Relaxed structures from a DFT study of a 4-layer stack of WS2 in AbA CaC AcA CaC stacking; sites lettered from the bottom, anions in capitals

They can include metastable forms, forms that only their symmetry keeps from distorting, and reference structures, such as a clean host or a free molecule. Many lattices were held, and may come from another functional.

A free-standing sheet (8 S and 4 W atoms), relaxed in r2SCAN+rVV10:
12
Lattice="2.7482 -1.5867 0 2.7482 1.5867 0 0 0 37" pbc="T T F"
S 0 0 7.547
W 1.832 0 9.112
S 0 0 10.677
S 3.664 0 13.804
W 0 0 15.369
S 3.664 0 16.934
S 0 0 20.062
W 3.664 0 21.627
S 0 0 23.192
S 3.664 0 26.327
W 0 0 27.892
S 3.664 0 29.457

A free-standing sheet (8 S and 4 W atoms), relaxed in rev-vdW-DF2:
12
Lattice="2.7455 -1.5851 0 2.7455 1.5851 0 0 0 37" pbc="T T F"
S 0 0 7.602
W 1.83 0 9.181
S 0 0 10.76
S 3.661 0 13.811
W 0 0 15.391
S 3.661 0 16.971
S 0 0 20.026
W 3.661 0 21.606
S 0 0 23.186
S 3.661 0 26.242
W 0 0 27.822
S 3.661 0 29.401

A free-standing sheet (8 S and 4 W atoms), relaxed in optB86b-vdW:
12
Lattice="2.7439 -1.5842 0 2.7439 1.5842 0 0 0 37" pbc="T T F"
S 0 0 7.576
W 1.829 0 9.156
S 0 0 10.735
S 3.659 0 13.802
W 0 0 15.382
S 3.659 0 16.962
S 0 0 20.034
W 3.659 0 21.614
S 0 0 23.195
S 3.659 0 26.268
W 0 0 27.849
S 3.659 0 29.428

A free-standing sheet (8 S and 4 W atoms), relaxed in LDA:
12
Lattice="2.7114 -1.5654 0 2.7114 1.5654 0 0 0 37" pbc="T T F"
S 0 0 7.819
W 1.808 0 9.384
S 0 0 10.949
S 3.615 0 13.891
W 0 0 15.457
S 3.615 0 17.024
S 0 0 19.973
W 3.615 0 21.54
S 0 0 23.107
S 3.615 0 26.053
W 0 0 27.62
S 3.615 0 29.184
